Relaxed point defects in SrBaTeSe (R3m)

Each is one defect in a periodic cell, named by the atoms that it adds and removes. Nearby atoms may have rearranged, and its site needn't be the most stable one. Unless it was free, the lattice is the bulk crystal's, which may come from another functional.

Te in place of one Ba atom (Ba11Se12Sr12Te13, charge -3, atomic moments summing to 0.6 μB), relaxed in r2SCAN+rVV10:
48
Lattice="-9.3636 2.703 -7.685 -2.3409 -9.4607 -7.685 -11.7045 1.3515 7.685" pbc="T T T"
Ba -11.767 -4.055 -11.316
Se -7.005 -6.733 -9.484
Se -11.729 -6.764 -9.44
Se -9.411 -2.764 -9.431
Se -14.058 -2.711 -9.407
Sr -18.81 -5.397 -7.74
Sr -14.037 -5.419 -7.66
Sr -9.427 -5.434 -7.706
Sr -4.74 -5.406 -7.689
Sr -11.703 -1.351 -7.68
Sr -7.058 -1.542 -7.596
Sr -16.217 -1.224 -7.586
Te -9.286 -8.181 -6.071
Te -16.408 -4.042 -5.783
Te -11.722 -4.035 -5.816
Te -4.725 -8.108 -5.737
Te -7.074 -4.164 -5.708
Te -21.084 -4.051 -5.732
Te -9.39 0.028 -5.725
Te -14.021 0.086 -5.663
Ba -16.283 -6.754 -3.674
Ba -7.373 -6.814 -3.561
Ba -14.036 -2.765 -3.633
Ba -4.699 -2.756 -3.638
Ba -18.722 -2.661 -3.636
Ba -9.428 -2.741 -3.64
Ba -7.017 1.342 -3.619
Ba -11.73 1.376 -3.589
Ba -16.575 1.642 -3.586
Te -10.899 -7.155 -2.734
Se -2.337 -1.366 -1.764
Se -6.98 -1.34 -1.786
Se -11.736 -1.38 -1.74
Se -16.406 -1.336 -1.734
Se -14.042 2.676 -1.676
Se -14.255 -5.312 -1.643
Se -9.025 -4.979 -1.484
Se -18.979 2.221 -1.492
Sr -11.694 -4.212 -0.172
Sr -13.966 -8.063 -0.123
Sr -4.615 -0.001 -0.082
Sr -14.065 -0.018 -0.028
Sr -9.377 -0.014 -0.021
Te -11.719 1.321 1.843
Te -14.044 -2.744 1.887
Te -9.376 -2.695 1.917
Te -16.398 1.323 1.936
Ba -11.704 -1.326 4.006

Te in place of one Sr atom (Ba12Se12Sr11Te13, charge +2), relaxed in r2SCAN+rVV10:
48
Lattice="-9.3636 2.703 -7.685 -2.3409 -9.4607 -7.685 -11.7045 1.3515 7.685" pbc="T T T"
Te -11.708 -6.756 -15.266
Ba -11.699 -4.031 -11.254
Se -11.706 -6.758 -9.41
Se -7.024 -6.753 -9.397
Se -14.047 -2.701 -9.417
Se -9.36 -2.705 -9.397
Sr -18.691 -5.421 -7.721
Sr -14.043 -5.402 -7.671
Sr -9.367 -5.405 -7.677
Sr -16.386 -1.351 -7.678
Sr -11.742 -1.369 -7.709
Te -21.266 -4.167 -5.95
Te -4.488 -8.233 -5.935
Te -9.373 0.233 -5.938
Te -16.425 -4.059 -5.753
Te -7.009 -4.049 -5.751
Te -9.325 -8.11 -5.749
Te -11.69 -4.017 -5.749
Te -14.04 0.004 -5.745
Ba -16.379 -6.768 -3.618
Ba -11.707 -6.759 -3.625
Ba -7.014 -6.753 -3.613
Ba -18.747 -2.713 -3.61
Ba -14.058 -2.712 -3.628
Ba -9.355 -2.698 -3.613
Ba -4.666 -2.693 -3.628
Ba -16.402 1.348 -3.628
Ba -11.73 1.337 -3.563
Ba -7.001 1.344 -3.57
Se -9.342 -5.395 -1.744
Se -16.41 -1.365 -1.742
Se -11.7 -1.358 -1.736
Se -7.023 -1.353 -1.733
Se -14.048 2.71 -1.736
Se -14.039 -5.536 -1.613
Se -2.231 -1.288 -1.6
Se -18.834 2.773 -1.615
Sr -16.386 -4.023 -0.028
Sr -11.7 -4.015 -0.035
Sr -18.7 -0.014 -0.027
Sr -14.048 -0.001 0.006
Sr -9.358 0.002 0.014
Sr -4.717 -0.022 -0.024
Te -14.047 -2.72 1.924
Te -9.387 -2.732 1.932
Te -16.4 1.361 1.924
Te -11.702 1.353 1.917
Ba -11.71 -1.34 4.067

Te in place of one Sr atom (Ba12Se12Sr11Te13, charge -2), loosely relaxed in r2SCAN+rVV10:
48
Lattice="-9.3636 2.703 -7.685 -2.3409 -9.4607 -7.685 -11.7045 1.3515 7.685" pbc="T T T"
Ba -11.726 -4.058 -11.309
Se -11.73 -6.771 -9.383
Se -7.013 -6.768 -9.367
Se -14.107 -2.737 -9.37
Se -9.371 -2.692 -9.362
Sr -14.092 -5.409 -7.689
Sr -9.401 -5.428 -7.725
Sr -16.429 -1.371 -7.655
Sr -11.693 -1.302 -7.704
Sr -18.865 -5.389 -7.627
Sr -4.716 -5.407 -7.595
Sr -7.041 -1.4 -7.584
Te -9.351 -8.156 -5.806
Te -11.74 -4.016 -5.81
Te -14.041 0.001 -5.799
Te -4.712 -8.092 -5.725
Te -16.412 -4.1 -5.722
Te -7.131 -4.128 -5.742
Te -9.364 -0.029 -5.725
Te -20.985 -3.993 -5.535
Ba -11.628 -6.711 -3.753
Ba -14.067 -2.626 -3.653
Ba -16.324 1.294 -3.656
Ba -11.678 1.371 -3.667
Ba -7.047 -6.814 -3.591
Ba -4.799 -2.766 -3.645
Ba -9.42 -2.698 -3.593
Ba -7.038 1.346 -3.628
Ba -18.691 -2.677 -3.531
Ba -16.269 -6.856 -3.446
Se -2.64 -1.518 -1.787
Se -9.373 -5.413 -1.682
Se -14.164 -5.071 -1.735
Se -11.733 -1.355 -1.691
Se -7.085 -1.379 -1.69
Se -16.358 -1.339 -1.652
Se -18.494 2.4 -1.725
Se -14.065 2.68 -1.69
Te -13.296 -7.713 -1.196
Sr -14.053 0.001 0.027
Sr -9.388 -0.031 -0.007
Sr -4.639 -0.01 -0.018
Sr -11.752 -4.155 0.057
Te -11.704 1.352 1.888
Te -14.033 -2.67 1.986
Te -9.416 -2.687 1.966
Te -16.354 1.354 1.988
Ba -11.735 -1.202 4.241

Te in place of one Sr atom (Ba12Se12Sr11Te13, charge -4), loosely relaxed in r2SCAN+rVV10:
48
Lattice="-9.3636 2.703 -7.685 -2.3409 -9.4607 -7.685 -11.7045 1.3515 7.685" pbc="T T T"
Ba -11.707 -4.045 -11.341
Se -11.691 -6.75 -9.406
Se -7.027 -6.742 -9.367
Se -14.11 -2.781 -9.385
Se -9.353 -2.712 -9.368
Sr -14.055 -5.42 -7.674
Sr -9.416 -5.435 -7.705
Sr -16.386 -1.351 -7.67
Sr -11.66 -1.327 -7.719
Sr -18.746 -5.446 -7.624
Te -13.956 0.049 -5.872
Te -7.143 -4.121 -5.831
Te -9.43 -8.094 -5.749
Te -4.754 -8.041 -5.663
Te -16.372 -4.074 -5.72
Te -11.725 -4.117 -5.748
Te -9.338 -0.095 -5.664
Te -20.999 -4.014 -5.638
Ba -4.889 -2.82 -3.747
Ba -14.029 -2.527 -3.741
Ba -16.224 1.28 -3.744
Ba -7.013 1.346 -3.656
Ba -11.636 1.393 -3.685
Ba -7.108 -6.792 -3.585
Ba -9.433 -2.758 -3.585
Ba -18.688 -2.68 -3.561
Ba -16.222 -6.852 -3.34
Ba -11.878 -6.86 -3.307
Se -14.007 -4.763 -1.782
Se -2.936 -1.692 -1.818
Se -18.141 2.415 -1.783
Se -7.125 -1.367 -1.698
Se -16.354 -1.333 -1.685
Se -11.684 -1.271 -1.703
Se -13.963 2.682 -1.704
Se -9.373 -5.411 -1.619
Sr -16.312 -4.061 0.016
Sr -14.035 0.01 0.003
Sr -9.383 0.002 0.012
Sr -4.645 0.027 -0.032
Sr -18.694 0.073 0.015
Sr -11.75 -4.053 0.061
Te -11.705 1.353 1.896
Te -9.374 -2.675 1.963
Te -14.017 -2.636 2.007
Te -16.312 1.345 2.011
Ba -11.702 -1.161 4.339
Te -11.73 1.33 6.534

Te in place of one Sr atom (Ba12Se12Sr11Te13, charge +1, atomic moments summing to 0.6 μB), relaxed in r2SCAN+rVV10:
48
Lattice="-9.3636 2.703 -7.685 -2.3409 -9.4607 -7.685 -11.7045 1.3515 7.685" pbc="T T T"
Te -11.726 -6.736 -15.248
Ba -11.734 -4.037 -11.279
Se -11.699 -6.76 -9.41
Se -7.031 -6.747 -9.403
Se -14.057 -2.699 -9.4
Se -9.356 -2.717 -9.409
Sr -18.696 -5.468 -7.754
Sr -14.043 -5.406 -7.675
Sr -9.363 -5.404 -7.675
Sr -4.691 -5.387 -7.66
Sr -16.392 -1.352 -7.679
Sr -11.717 -1.386 -7.73
Te -21.277 -4.183 -5.977
Te -9.354 0.247 -5.977
Te -9.364 -8.105 -5.761
Te -16.434 -4.068 -5.764
Te -13.986 -0.041 -5.792
Te -4.761 -8.063 -5.715
Te -11.686 -4.047 -5.743
Te -7.037 -3.994 -5.749
Ba -16.312 1.299 -3.692
Ba -16.378 -6.769 -3.595
Ba -11.715 -6.814 -3.569
Ba -7.076 -6.723 -3.587
Ba -18.741 -2.713 -3.614
Ba -14.051 -2.735 -3.633
Ba -9.374 -2.683 -3.612
Ba -4.668 -2.691 -3.607
Ba -7.003 1.343 -3.577
Ba -11.726 1.373 -3.6
Se -18.525 2.594 -1.819
Se -9.387 -5.363 -1.713
Se -16.382 -1.406 -1.746
Se -11.711 -1.341 -1.74
Se -7.036 -1.344 -1.725
Se -14.018 2.701 -1.721
Se -14.062 -5.479 -1.621
Se -2.288 -1.307 -1.62
Sr -18.652 0.008 -0.073
Sr -11.725 -4.006 -0.028
Sr -14.044 0.002 0.003
Sr -9.369 0.004 0.016
Sr -4.699 0 0.013
Te -9.39 -2.74 1.921
Te -16.39 1.355 1.94
Te -11.708 1.358 1.929
Te -14.029 -2.691 1.951
Ba -11.658 -1.312 4.119

Te in place of one Sr atom (Ba12Se12Sr11Te13, charge -1, atomic moments summing to 0.6 μB), relaxed in r2SCAN+rVV10:
48
Lattice="-9.3636 2.703 -7.685 -2.3409 -9.4607 -7.685 -11.7045 1.3515 7.685" pbc="T T T"
Ba -11.76 -4.065 -11.303
Se -11.735 -6.774 -9.379
Se -7.052 -6.761 -9.386
Se -14.09 -2.735 -9.368
Se -9.381 -2.725 -9.388
Sr -18.754 -5.401 -7.669
Sr -14.078 -5.417 -7.672
Sr -9.41 -5.431 -7.703
Sr -16.414 -1.366 -7.666
Sr -11.689 -1.306 -7.701
Sr -4.744 -5.411 -7.605
Sr -7.061 -1.408 -7.602
Te -9.364 -8.148 -5.783
Te -11.74 -4.031 -5.782
Te -14.044 0.001 -5.798
Te -4.701 -8.1 -5.746
Te -16.407 -4.085 -5.717
Te -7.116 -4.112 -5.743
Te -21.058 -4.047 -5.673
Te -9.365 -0.017 -5.747
Ba -11.647 -6.722 -3.694
Ba -16.328 1.299 -3.652
Ba -11.679 1.367 -3.677
Ba -7.037 -6.807 -3.605
Ba -4.77 -2.753 -3.632
Ba -18.718 -2.697 -3.563
Ba -9.414 -2.691 -3.605
Ba -14.064 -2.625 -3.649
Ba -7.061 1.31 -3.618
Ba -16.367 -6.831 -3.496
Se -2.554 -1.473 -1.797
Se -9.358 -5.404 -1.69
Se -14.158 -5.123 -1.733
Se -16.391 -1.352 -1.677
Se -7.074 -1.373 -1.683
Se -11.733 -1.342 -1.689
Se -18.539 2.46 -1.729
Se -14.052 2.674 -1.688
Te -13.14 -7.597 -0.872
Sr -11.716 -4.079 0.014
Sr -14.057 -0.006 0.03
Sr -9.391 -0.021 0.011
Sr -4.637 -0.009 -0.015
Te -14.045 -2.701 1.958
Te -9.405 -2.704 1.967
Te -11.712 1.348 1.957
Te -16.389 1.352 1.955
Ba -11.761 -1.296 4.189

Te in place of one Sr atom (Ba12Se12Sr11Te13, charge -3, atomic moments summing to 0.6 μB), relaxed in r2SCAN+rVV10:
48
Lattice="-9.3636 2.703 -7.685 -2.3409 -9.4607 -7.685 -11.7045 1.3515 7.685" pbc="T T T"
Ba -11.704 -4.058 -11.356
Se -11.681 -6.743 -9.403
Se -7.019 -6.746 -9.377
Se -14.08 -2.752 -9.381
Se -9.353 -2.705 -9.38
Sr -14.036 -5.412 -7.676
Sr -9.402 -5.423 -7.695
Sr -16.377 -1.348 -7.673
Sr -11.645 -1.341 -7.692
Sr -18.706 -5.426 -7.621
Te -13.968 0.043 -5.853
Te -7.116 -4.098 -5.827
Te -9.439 -8.083 -5.73
Te -4.757 -8.038 -5.67
Te -16.348 -4.061 -5.718
Te -11.72 -4.125 -5.727
Te -21.016 -4.026 -5.703
Te -9.336 -0.103 -5.655
Ba -4.871 -2.807 -3.731
Ba -14.015 -2.549 -3.695
Ba -16.239 1.303 -3.699
Ba -11.631 1.395 -3.679
Ba -7.022 1.355 -3.667
Ba -7.093 -6.772 -3.587
Ba -9.413 -2.756 -3.581
Ba -18.701 -2.689 -3.583
Ba -16.252 -6.811 -3.413
Ba -11.896 -6.867 -3.328
Se -13.97 -4.887 -1.766
Se -2.856 -1.626 -1.823
Se -18.225 2.521 -1.766
Se -7.089 -1.357 -1.694
Se -16.36 -1.331 -1.685
Se -11.68 -1.278 -1.694
Se -13.965 2.692 -1.696
Se -9.377 -5.413 -1.633
Sr -16.317 -4.064 0.019
Sr -14.028 0.015 0.007
Sr -9.369 0.012 0.007
Sr -18.706 0.082 0.017
Sr -4.668 0.05 0
Sr -11.719 -4.029 0.063
Te -11.7 1.355 1.904
Te -9.345 -2.671 1.962
Te -14.021 -2.641 1.993
Te -16.314 1.351 1.998
Ba -11.684 -1.232 4.243
Te -11.999 1.118 6.584

Ba in place of one Se atom (Ba13Se11Sr12Te12, charge +2, atomic moments summing to 0.5 μB), relaxed in r2SCAN+rVV10:
48
Lattice="-9.3636 2.703 -7.685 -2.3409 -9.4607 -7.685 -11.7045 1.3515 7.685" pbc="T T T"
Ba -11.754 -3.953 -11.376
Se -7.006 -6.784 -9.382
Se -9.371 -2.66 -9.386
Se -14.111 -2.627 -9.448
Ba -11.843 -6.852 -7.993
Sr -18.803 -5.386 -7.706
Sr -14.556 -5.051 -7.661
Sr -11.712 -1.323 -7.744
Sr -8.868 -5.106 -7.608
Te -9.436 -8.062 -5.962
Te -11.704 -4.14 -5.963
Te -4.696 -8.096 -5.805
Te -14.067 -0.011 -5.813
Te -9.365 -0.023 -5.813
Te -21.114 -4.077 -5.732
Te -16.569 -3.959 -5.667
Te -6.815 -3.931 -5.701
Ba -11.744 1.325 -3.751
Ba -7.033 -6.738 -3.693
Ba -14.057 -2.699 -3.653
Ba -9.357 -2.717 -3.691
Ba -16.389 1.342 -3.653
Ba -6.968 1.258 -3.697
Ba -11.706 -6.755 -3.598
Ba -16.371 -6.749 -3.628
Ba -4.567 -2.632 -3.602
Ba -18.803 -2.746 -3.519
Se -14.026 -5.406 -1.761
Se -9.373 -5.408 -1.758
Se -11.692 -1.372 -1.766
Se -6.994 -1.438 -1.76
Se -16.379 -1.346 -1.752
Se -18.716 2.726 -1.762
Se -14.048 2.73 -1.77
Se -2.286 -1.316 -1.723
Sr -7.043 -4.062 -0.051
Sr -14.064 -0.009 -0.083
Sr -4.659 -0.017 -0.055
Sr -14.043 -8.106 -0.007
Sr -11.731 -4.127 -0.02
Sr -16.29 -4.041 -0.033
Sr -9.323 -0.622 0.026
Sr -18.668 0.083 -0.036
Te -11.687 1.364 1.773
Te -13.995 -2.658 1.88
Te -16.324 1.38 1.879
Te -9.377 -2.91 2.021
Ba -11.693 -1.334 4.056

Ba in place of one Se atom (Ba13Se11Sr12Te12, charge +4), relaxed in r2SCAN+rVV10:
48
Lattice="-9.3636 2.703 -7.685 -2.3409 -9.4607 -7.685 -11.7045 1.3515 7.685" pbc="T T T"
Sr -11.701 -6.753 -15.362
Ba -11.73 -3.784 -11.512
Se -7.071 -6.809 -9.357
Se -14.053 -2.752 -9.428
Se -9.429 -2.713 -9.358
Ba -11.678 -6.753 -8.113
Sr -18.819 -5.384 -7.711
Sr -11.705 -1.324 -7.728
Sr -14.673 -5.084 -7.575
Sr -8.757 -5.051 -7.495
Te -9.5 -8.055 -6.017
Te -11.723 -4.201 -6.023
Te -14.141 -0.052 -5.868
Te -4.682 -8.1 -5.755
Te -9.36 0.001 -5.753
Te -21.134 -4.088 -5.687
Te -16.639 -3.949 -5.622
Te -6.736 -3.884 -5.631
Ba -11.909 1.238 -3.866
Ba -6.805 1.199 -3.829
Ba -7.042 -6.739 -3.686
Ba -9.361 -2.724 -3.686
Ba -11.709 -6.758 -3.581
Ba -16.343 -6.749 -3.607
Ba -14.084 -2.722 -3.645
Ba -16.425 1.328 -3.642
Ba -18.827 -2.762 -3.451
Ba -4.551 -2.623 -3.521
Se -9.383 -5.413 -1.759
Se -11.672 -1.345 -1.806
Se -14.026 2.733 -1.807
Se -14.026 -5.409 -1.75
Se -16.38 -1.348 -1.746
Se -7.076 -1.325 -1.742
Se -2.27 -1.309 -1.697
Se -18.722 2.726 -1.749
Sr -14.028 0.013 -0.152
Sr -7.085 -4.088 -0.071
Sr -11.736 -4.142 -0.025
Sr -16.274 -4.028 -0.029
Sr -4.66 -0.011 -0.044
Sr -18.651 0.089 -0.029
Sr -9.405 -0.707 0.115
Te -11.577 1.43 1.642
Te -13.979 -2.567 1.848
Te -16.238 1.349 1.848
Te -9.401 -2.975 2.066
Ba -11.678 -1.315 4.078

Ba in place of one Se atom (Ba13Se11Sr12Te12, charge -2), relaxed in r2SCAN+rVV10:
48
Lattice="-9.3636 2.703 -7.685 -2.3409 -9.4607 -7.685 -11.7045 1.3515 7.685" pbc="T T T"
Ba -11.691 -4.122 -11.215
Se -14.105 -2.608 -9.381
Se -6.882 -6.788 -9.343
Se -9.32 -2.558 -9.347
Ba -11.677 -6.756 -9.206
Sr -18.804 -5.396 -7.697
Sr -14.35 -5.241 -7.706
Sr -9.044 -5.212 -7.678
Sr -11.7 -1.331 -7.699
Te -9.428 -8.062 -5.915
Te -11.703 -4.123 -5.911
Te -4.665 -8.118 -5.773
Te -21.109 -4.076 -5.785
Te -9.364 0.025 -5.774
Te -16.509 -4.012 -5.714
Te -6.907 -3.983 -5.718
Te -14.037 0.008 -5.737
Ba -11.686 -6.742 -3.679
Ba -14.05 -2.712 -3.656
Ba -16.396 1.36 -3.655
Ba -16.369 -6.765 -3.642
Ba -6.98 -6.805 -3.647
Ba -4.631 -2.669 -3.579
Ba -9.385 -2.638 -3.645
Ba -11.683 1.367 -3.572
Ba -18.869 -2.785 -3.533
Ba -7.064 1.393 -3.543
Se -14.027 -5.421 -1.756
Se -9.347 -5.394 -1.757
Se -18.733 2.733 -1.755
Se -11.78 -1.469 -1.704
Se -16.395 -1.353 -1.737
Se -6.97 -1.447 -1.692
Se -2.308 -1.328 -1.712
Se -14.181 2.703 -1.705
Sr -14.042 -8.103 0.001
Sr -16.304 -4.064 0.002
Sr -11.738 -4.124 -0.012
Sr -7.024 -4.052 -0.016
Sr -9.38 -0.348 -0.023
Sr -14.062 -0.006 -0.032
Sr -4.665 -0.001 -0.014
Sr -18.695 0.082 0
Te -11.645 1.387 1.789
Te -9.391 -2.827 1.976
Te -14.018 -2.712 1.953
Te -16.379 1.383 1.95
Ba -11.706 -1.327 4.047

Ba in place of one Se atom (Ba13Se11Sr12Te12, charge +3, atomic moments summing to 0.2 μB), relaxed in r2SCAN+rVV10:
48
Lattice="-9.3636 2.703 -7.685 -2.3409 -9.4607 -7.685 -11.7045 1.3515 7.685" pbc="T T T"
Ba -11.728 -3.939 -11.445
Se -7.035 -6.797 -9.37
Se -14.065 -2.72 -9.435
Se -9.403 -2.688 -9.372
Ba -11.684 -6.753 -7.946
Sr -18.815 -5.391 -7.721
Sr -11.707 -1.312 -7.74
Sr -14.653 -5.093 -7.628
Sr -8.77 -5.058 -7.554
Te -9.44 -8.077 -5.962
Te -11.718 -4.136 -5.969
Te -4.7 -8.095 -5.8
Te -21.105 -4.072 -5.758
Te -14.09 -0.025 -5.839
Te -9.366 -0.022 -5.803
Te -16.611 -3.954 -5.65
Te -6.76 -3.902 -5.654
Ba -11.788 1.307 -3.787
Ba -6.939 1.277 -3.762
Ba -7.034 -6.742 -3.695
Ba -14.083 -2.703 -3.652
Ba -9.359 -2.717 -3.695
Ba -16.407 1.321 -3.65
Ba -11.701 -6.753 -3.577
Ba -16.368 -6.747 -3.618
Ba -4.556 -2.626 -3.555
Ba -18.827 -2.761 -3.493
Se -14.029 -5.41 -1.767
Se -9.363 -5.402 -1.764
Se -11.697 -1.376 -1.792
Se -18.724 2.723 -1.766
Se -14.066 2.727 -1.794
Se -16.394 -1.354 -1.749
Se -7.054 -1.351 -1.748
Se -2.276 -1.311 -1.717
Sr -7.048 -4.066 -0.061
Sr -14.066 -0.008 -0.112
Sr -4.651 -0.017 -0.052
Sr -14.044 -8.106 -0.007
Sr -11.74 -4.135 -0.035
Sr -16.274 -4.04 -0.033
Sr -18.661 0.094 -0.033
Sr -9.402 -0.684 0.063
Te -11.631 1.397 1.695
Te -13.986 -2.632 1.874
Te -16.297 1.375 1.875
Te -9.391 -2.947 2.039
Ba -11.689 -1.337 4.067

Ba in place of one Se atom (Ba13Se11Sr12Te12, charge +1, atomic moments summing to 0.9 μB), relaxed in r2SCAN+rVV10:
48
Lattice="-9.3636 2.703 -7.685 -2.3409 -9.4607 -7.685 -11.7045 1.3515 7.685" pbc="T T T"
Ba -11.713 -3.986 -11.332
Se -6.91 -6.783 -9.392
Se -14.103 -2.646 -9.438
Se -9.328 -2.59 -9.393
Ba -11.687 -6.744 -7.952
Sr -18.807 -5.395 -7.715
Sr -14.529 -5.155 -7.718
Sr -8.888 -5.127 -7.688
Sr -11.704 -1.32 -7.728
Te -9.401 -8.097 -5.912
Te -11.716 -4.089 -5.909
Te -4.681 -8.108 -5.78
Te -21.107 -4.073 -5.763
Te -14.071 -0.009 -5.803
Te -9.366 0.003 -5.779
Te -16.552 -3.989 -5.707
Te -6.842 -3.946 -5.724
Ba -16.35 -6.763 -3.651
Ba -7.035 -6.743 -3.69
Ba -14.077 -2.715 -3.669
Ba -9.36 -2.717 -3.688
Ba -16.417 1.332 -3.67
Ba -11.761 1.322 -3.658
Ba -11.699 -6.753 -3.604
Ba -4.593 -2.649 -3.607
Ba -6.968 1.313 -3.648
Ba -18.799 -2.743 -3.547
Se -14.028 -5.424 -1.76
Se -9.369 -5.407 -1.756
Se -11.747 -1.459 -1.776
Se -7.005 -1.423 -1.752
Se -18.737 2.731 -1.76
Se -14.168 2.724 -1.778
Se -16.388 -1.351 -1.747
Se -2.298 -1.325 -1.729
Sr -14.061 -0.007 -0.075
Sr -16.289 -4.055 -0.024
Sr -11.738 -4.124 -0.029
Sr -7.039 -4.061 -0.047
Sr -9.389 -0.539 -0.025
Sr -4.655 -0.011 -0.044
Sr -0.006 -0.002 -0.004
Sr -18.681 0.089 -0.025
Te -11.663 1.374 1.752
Te -14.002 -2.67 1.894
Te -16.337 1.379 1.893
Te -9.393 -2.881 1.979
Ba -11.696 -1.316 4.034

Ba in place of one Se atom (Ba13Se11Sr12Te12, charge -1, atomic moments summing to 1.5 μB), loosely relaxed in r2SCAN+rVV10:
48
Lattice="-9.3636 2.703 -7.685 -2.3409 -9.4607 -7.685 -11.7045 1.3515 7.685" pbc="T T T"
Ba -11.708 -4.056 -11.279
Se -6.882 -6.789 -9.376
Se -14.095 -2.625 -9.421
Se -9.318 -2.56 -9.379
Ba -11.676 -6.743 -8.215
Sr -18.813 -5.393 -7.723
Sr -14.51 -5.173 -7.73
Sr -8.921 -5.143 -7.687
Sr -11.701 -1.324 -7.724
Te -9.416 -8.092 -5.911
Te -11.721 -4.106 -5.912
Te -4.686 -8.107 -5.792
Te -21.106 -4.074 -5.771
Te -14.062 -0.004 -5.79
Te -9.368 -0.001 -5.793
Te -16.559 -3.994 -5.7
Te -6.846 -3.951 -5.713
Ba -16.35 -6.766 -3.652
Ba -7.008 -6.763 -3.682
Ba -14.076 -2.715 -3.674
Ba -9.365 -2.686 -3.683
Ba -16.414 1.334 -3.671
Ba -11.709 -6.756 -3.635
Ba -4.593 -2.647 -3.598
Ba -7.022 1.348 -3.604
Ba -11.687 1.366 -3.567
Ba -18.832 -2.763 -3.521
Se -14.023 -5.428 -1.761
Se -9.367 -5.406 -1.771
Se -11.77 -1.497 -1.763
Se -18.737 2.738 -1.762
Se -14.203 2.722 -1.764
Se -16.391 -1.354 -1.743
Se -6.988 -1.422 -1.735
Se -2.289 -1.318 -1.724
Sr -14.04 0.005 -0.092
Sr -16.288 -4.055 -0.023
Sr -11.742 -4.132 -0.037
Sr -7.043 -4.061 -0.049
Sr -9.405 -0.518 -0.038
Sr -4.656 -0.007 -0.037
Sr -0.004 0.001 -0.003
Sr -18.68 0.088 -0.025
Te -11.645 1.386 1.761
Te -14.003 -2.668 1.902
Te -16.337 1.376 1.898
Te -9.401 -2.884 1.989
Ba -11.697 -1.313 4.034

Ba in place of one Te atom (Ba13Se12Sr12Te11, charge +2, atomic moments summing to 0.6 μB), relaxed in r2SCAN+rVV10:
48
Lattice="-9.3636 2.703 -7.685 -2.3409 -9.4607 -7.685 -11.7045 1.3515 7.685" pbc="T T T"
Ba -11.841 -3.931 -10.837
Se -11.684 -6.76 -9.366
Se -6.957 -6.797 -9.355
Se -14.123 -2.674 -9.258
Se -9.347 -2.664 -9.271
Sr -18.662 -5.44 -7.739
Sr -9.341 -5.437 -7.659
Sr -16.376 -1.34 -7.657
Sr -14.082 -5.449 -7.594
Sr -11.704 -1.36 -7.595
Ba -22.273 -3.521 -6.127
Te -9.303 -8.144 -5.754
Te -4.506 -8.125 -5.814
Te -6.995 -4.104 -5.809
Te -9.256 0.169 -5.777
Te -16.439 -4.055 -5.72
Te -11.69 -4.075 -5.735
Te -14.015 0.002 -5.73
Ba -4.735 -2.771 -3.68
Ba -9.285 -2.653 -3.713
Ba -16.373 -6.774 -3.639
Ba -11.637 -6.795 -3.61
Ba -6.983 -6.78 -3.618
Ba -14.051 -2.713 -3.631
Ba -16.365 1.316 -3.603
Ba -11.675 1.421 -3.632
Ba -18.742 -2.733 -3.52
Ba -6.929 1.332 -3.517
Se -2.481 -1.504 -1.851
Se -11.656 -1.212 -1.826
Se -9.3 -5.378 -1.745
Se -16.35 -1.381 -1.689
Se -7.001 -1.357 -1.714
Se -18.716 2.661 -1.726
Se -14.024 2.695 -1.7
Se -13.887 -5.499 -1.551
Sr -0.246 -0.384 -0.437
Sr -11.453 -3.695 -0.341
Sr -16.385 -4.057 -0.043
Sr -18.674 -0.005 0.001
Sr -14.023 -0.001 -0.005
Sr -9.307 0.025 0.009
Sr -4.679 -0.047 -0.007
Te -13.905 -2.918 1.873
Te -9.365 -2.787 1.916
Te -16.36 1.344 1.928
Te -11.678 1.292 1.959
Ba -11.669 -1.459 4.023

Ba in place of one Te atom (Ba13Se12Sr12Te11, charge +4), loosely relaxed in r2SCAN+rVV10:
48
Lattice="-9.3636 2.703 -7.685 -2.3409 -9.4607 -7.685 -11.7045 1.3515 7.685" pbc="T T T"
Ba -11.827 -3.961 -11.079
Se -7.012 -6.769 -9.386
Se -11.659 -6.731 -9.41
Se -9.365 -2.688 -9.384
Se -14.135 -2.718 -9.344
Sr -18.201 -5.695 -7.895
Sr -9.375 -5.413 -7.672
Sr -11.752 -1.379 -7.653
Sr -14.006 -5.435 -7.648
Sr -16.417 -1.368 -7.623
Ba -21.096 -4.048 -7.046
Te -4.525 -8.054 -5.793
Te -7.06 -4.076 -5.796
Te -9.242 0.103 -5.792
Te -9.357 -8.127 -5.741
Te -16.519 -4.064 -5.701
Te -11.718 -4.04 -5.742
Te -14.05 0.001 -5.744
Ba -11.703 -6.757 -3.698
Ba -7.018 -6.761 -3.669
Ba -4.781 -2.764 -3.693
Ba -14.05 -2.684 -3.65
Ba -9.365 -2.695 -3.669
Ba -11.601 1.414 -3.749
Ba -16.4 -6.762 -3.602
Ba -16.376 1.341 -3.646
Ba -18.609 -2.636 -3.36
Ba -7.007 1.195 -3.398
Se -11.688 -1.125 -1.863
Se -13.849 2.608 -1.857
Se -2.571 -1.486 -1.848
Se -7.077 -1.423 -1.661
Se -16.322 -1.314 -1.655
Se -13.846 -5.503 -1.474
Se -9.56 -5.518 -1.452
Se -18.717 2.931 -1.465
Sr -0.526 -0.309 -0.258
Sr -11.685 -3.441 -0.218
Sr -16.358 -4.042 0.026
Sr -18.704 0.02 0.029
Sr -14.015 0.018 0.016
Sr -4.73 -0.027 0.029
Sr -9.366 0.051 0.033
Te -13.972 -2.799 1.942
Te -16.429 1.451 1.948
Te -9.439 -2.812 1.985
Te -11.726 1.337 1.966
Ba -11.715 -1.362 4.085
